Relaxed surfaces of NbGaSi (Fdd2)

Miller indices refer to the conventional cell with roughly a = 5.0 Å, b = 8.9 Å, c = 8.5 Å. A slab's termination, or an adsorbate's site, needn't be the most stable one. Unless it was free, the lattice is the bulk crystal's, which may come from another functional.

A (110) slab (8 Ga, 8 Nb and 8 Si atoms), relaxed in RPBE:
24
Lattice="5.1189 0 0 0 8.5607 0 0 0 21.3722" pbc="T T F"
Ga 5.069 0.641 7.244
Ga 2.037 2.565 7.202
Si 2.472 5.8 7.519
Nb 5.04 6.455 7.544
Nb 2.527 8.419 7.54
Si 4.397 3.94 7.593
Nb 3.764 2.128 9.411
Nb 1.256 4.238 9.449
Si 1.191 1.384 9.484
Ga 1.317 7.159 9.716
Si 3.902 7.84 9.659
Ga 3.805 5.104 9.79
Ga 2.561 0.824 11.582
Ga 5.049 2.878 11.656
Si 2.464 3.56 11.713
Si 0.056 5.664 11.888
Nb 5.11 8.518 11.923
Nb 2.602 6.409 11.961
Nb 1.326 2.174 13.828
Nb 3.839 4.139 13.832
Si 1.969 8.22 13.779
Si 3.894 1.52 13.853
Ga 1.297 4.921 14.128
Ga 4.329 6.846 14.17

A (110) slab with O added as an adsorbate (16 Ga, 16 Nb, 1 O and 16 Si atoms), relaxed in RPBE with the first 24 atoms held:
49
Lattice="5.1189 8.5607 0 -5.1189 8.5607 0 0 0 21.3722" pbc="T T F"
Ga -0.05 0.641 5.994
Ga -0.05 9.202 5.994
Ga -3.082 11.126 5.952
Ga 2.037 11.126 5.952
Si -0.722 3.94 6.343
Si -2.647 5.8 6.269
Si 2.472 5.8 6.269
Nb -0.079 6.455 6.294
Nb -2.592 8.419 6.29
Nb 2.527 8.419 6.29
Si -0.722 12.5 6.343
Nb -0.079 15.015 6.294
Nb 1.256 4.238 8.199
Si -3.928 9.944 8.234
Si 1.191 9.944 8.234
Nb -1.355 10.689 8.161
Nb 3.764 10.689 8.161
Nb 1.256 12.799 8.199
Si -1.217 7.84 8.409
Si 3.902 7.84 8.409
Ga -1.314 5.104 8.54
Ga -3.802 7.159 8.466
Ga 1.317 7.159 8.466
Ga -1.314 13.665 8.54
Ga -2.572 9.44 10.286
Ga -0.071 2.859 10.421
Ga 2.532 9.323 10.372
Ga -0.063 11.425 10.419
Si 2.481 12.093 10.487
Si -2.633 12.167 10.464
Si 0.064 5.623 10.617
Nb -2.491 6.427 10.703
Nb 2.595 6.418 10.684
Nb -5.104 8.535 10.727
Nb -0.073 8.491 10.652
Si 0.062 14.271 10.673
Si -2.915 8.33 12.491
Si 1.602 8.021 12.592
Nb 1.327 10.654 12.573
Nb -3.771 10.794 12.604
Nb -1.265 12.728 12.575
Nb -1.211 4.024 12.651
Si 3.817 9.789 12.716
Si -1.193 10.14 12.723
Ga 1.367 5.017 12.844
Ga 1.352 13.431 12.817
Ga -0.752 6.749 12.915
Ga -0.943 15.481 12.969
O -0.352 2.263 13.781

A (110) slab with O added as an adsorbate (16 Ga, 16 Nb, 1 O and 16 Si atoms), relaxed in RPBE with the first 24 atoms held:
49
Lattice="5.1189 8.5607 0 -5.1189 8.5607 0 0 0 21.3722" pbc="T T F"
Ga -0.05 0.641 5.994
Ga -0.05 9.202 5.994
Ga -3.082 11.126 5.952
Ga 2.037 11.126 5.952
Si -0.722 3.94 6.343
Si -2.647 5.8 6.269
Si 2.472 5.8 6.269
Nb -0.079 6.455 6.294
Nb -2.592 8.419 6.29
Nb 2.527 8.419 6.29
Si -0.722 12.5 6.343
Nb -0.079 15.015 6.294
Nb 1.256 4.238 8.199
Si -3.928 9.944 8.234
Si 1.191 9.944 8.234
Nb -1.355 10.689 8.161
Nb 3.764 10.689 8.161
Nb 1.256 12.799 8.199
Si -1.217 7.84 8.409
Si 3.902 7.84 8.409
Ga -1.314 5.104 8.54
Ga -3.802 7.159 8.466
Ga 1.317 7.159 8.466
Ga -1.314 13.665 8.54
Ga 2.561 9.454 10.282
Ga -0.036 2.884 10.438
Ga -2.558 9.344 10.429
Ga -0.052 11.418 10.42
Si -2.632 12.088 10.478
Si 2.476 12.146 10.459
Si 0.039 5.699 10.559
Nb 0.032 8.492 10.62
Si 0.088 14.225 10.598
Nb -2.536 6.429 10.704
Nb 5.075 8.497 10.651
Nb 2.655 6.394 10.762
Nb -1.268 4.213 12.547
Si 2.279 8.331 12.471
Si -1.069 9.875 12.52
Nb 1.408 10.768 12.583
Si -3.488 8.175 12.678
Si 4.021 10.162 12.651
Nb -3.689 10.862 12.734
Nb -1.328 12.632 12.676
Ga 1.157 5.265 12.847
Ga 1.313 13.45 12.929
Ga -0.594 15.349 12.942
Ga -1.136 7.024 12.977
O -2.696 12.092 13.986

A (110) slab (16 Ga, 16 Nb and 16 Si atoms), relaxed in RPBE with the first 24 atoms held:
48
Lattice="5.1189 8.5607 0 -5.1189 8.5607 0 0 0 21.3722" pbc="T T F"
Ga -0.05 0.641 5.994
Ga -0.05 9.202 5.994
Ga -3.082 11.126 5.952
Ga 2.037 11.126 5.952
Si -0.722 3.94 6.343
Si -2.647 5.8 6.269
Si 2.472 5.8 6.269
Nb -0.079 6.455 6.294
Nb -2.592 8.419 6.29
Nb 2.527 8.419 6.29
Si -0.722 12.5 6.343
Nb -0.079 15.015 6.294
Nb 1.256 4.238 8.199
Si -3.928 9.944 8.234
Si 1.191 9.944 8.234
Nb -1.355 10.689 8.161
Nb 3.764 10.689 8.161
Nb 1.256 12.799 8.199
Si -1.217 7.84 8.409
Si 3.902 7.84 8.409
Ga -1.314 5.104 8.54
Ga -3.802 7.159 8.466
Ga 1.317 7.159 8.466
Ga -1.314 13.665 8.54
Ga -2.564 9.428 10.291
Ga -0.079 2.874 10.405
Ga 2.558 9.345 10.388
Ga -0.068 11.444 10.414
Si -2.655 12.135 10.471
Si 2.463 12.108 10.46
Si 0.062 5.635 10.624
Nb -2.495 6.404 10.715
Nb 2.581 6.413 10.7
Nb -0.042 8.507 10.663
Si 0.046 14.263 10.672
Nb 0.013 17.089 10.681
Si -2.94 8.284 12.476
Nb -1.279 4.128 12.584
Si 1.738 8.151 12.595
Si 3.893 10.045 12.596
Nb -3.791 10.73 12.567
Nb 1.339 10.741 12.589
Nb -1.281 12.711 12.589
Si -1.19 10.118 12.66
Ga 1.31 4.901 12.9
Ga -0.684 6.807 12.925
Ga 1.292 13.501 12.855
Ga -0.978 15.433 12.96
